Relaxed structures: Nb3Mn5Co3Al

In Nb3Mn5Co3Al, every Al atom was replaced by Zn or Ga. Each began in the structure of Nb3Mn5Co3Al, and the atoms and the lattice relaxed within its symmetry.

Nb3Mn5Co3Al (P3m1), relaxed in HSE06:
{"group": "P3m1", "cell": {"a": 4.716, "c": 7.604}, "sites": [["Al", "1b", "1/3", "2/3", 0.8837], ["Co", "3d", 0.0028, 0.5014, 0.1836], ["Mn", "1c", "2/3", "1/3", 0.4307], ["Mn", "1c", "2/3", "1/3", 0.9183], ["Mn", "3d", 0.3142, 0.1571, 0.6905], ["Nb", "1a", 0, 0, 0.0081], ["Nb", "1a", 0, 0, 0.374], ["Nb", "1b", "1/3", "2/3", 0.5044]]}

Nb3Mn5Co3Al (P3m1), relaxed in HSEsol:
{"group": "P3m1", "cell": {"a": 4.679, "c": 7.552}, "sites": [["Al", "1b", "1/3", "2/3", 0.8833], ["Co", "3d", 0.0027, 0.5014, 0.1836], ["Mn", "1c", "2/3", "1/3", 0.4306], ["Mn", "1c", "2/3", "1/3", 0.9191], ["Mn", "3d", 0.3148, 0.1574, 0.6906], ["Nb", "1a", 0, 0, 0.0078], ["Nb", "1a", 0, 0, 0.3735], ["Nb", "1b", "1/3", "2/3", 0.5044]]}

Nb3Mn5Co3Ga (P3m1), relaxed in PBEsol:
{"group": "P3m1", "cell": {"a": 4.697, "c": 7.691}, "sites": [["Co", "3d", 0.0053, 0.5027, 0.1857], ["Ga", "1b", "1/3", "2/3", 0.8796], ["Mn", "1c", "2/3", "1/3", 0.4276], ["Mn", "1c", "2/3", "1/3", 0.9314], ["Mn", "3d", 0.3223, 0.1611, 0.689], ["Nb", "1a", 0, 0, 0.3697], ["Nb", "1a", 0, 0, 0.9992], ["Nb", "1b", "1/3", "2/3", 0.5098]]}

Nb3Mn5Co3Ga (P3m1), relaxed in HSE06:
{"group": "P3m1", "cell": {"a": 4.716, "c": 7.607}, "sites": [["Co", "3d", 0.0028, 0.5014, 0.185], ["Ga", "1b", "1/3", "2/3", 0.8835], ["Mn", "1c", "2/3", "1/3", 0.4312], ["Mn", "1c", "2/3", "1/3", 0.9167], ["Mn", "3d", 0.3132, 0.1566, 0.6899], ["Nb", "1a", 0, 0, 0.0079], ["Nb", "1a", 0, 0, 0.3724], ["Nb", "1b", "1/3", "2/3", 0.505]]}

Nb3Mn5Co3Ga (P3m1), relaxed in HSEsol:
{"group": "P3m1", "cell": {"a": 4.677, "c": 7.554}, "sites": [["Co", "3d", 0.0029, 0.5014, 0.1846], ["Ga", "1b", "1/3", "2/3", 0.8832], ["Mn", "1c", "2/3", "1/3", 0.4309], ["Mn", "1c", "2/3", "1/3", 0.9177], ["Mn", "3d", 0.3138, 0.1569, 0.6903], ["Nb", "1a", 0, 0, 0.0075], ["Nb", "1a", 0, 0, 0.372], ["Nb", "1b", "1/3", "2/3", 0.5055]]}
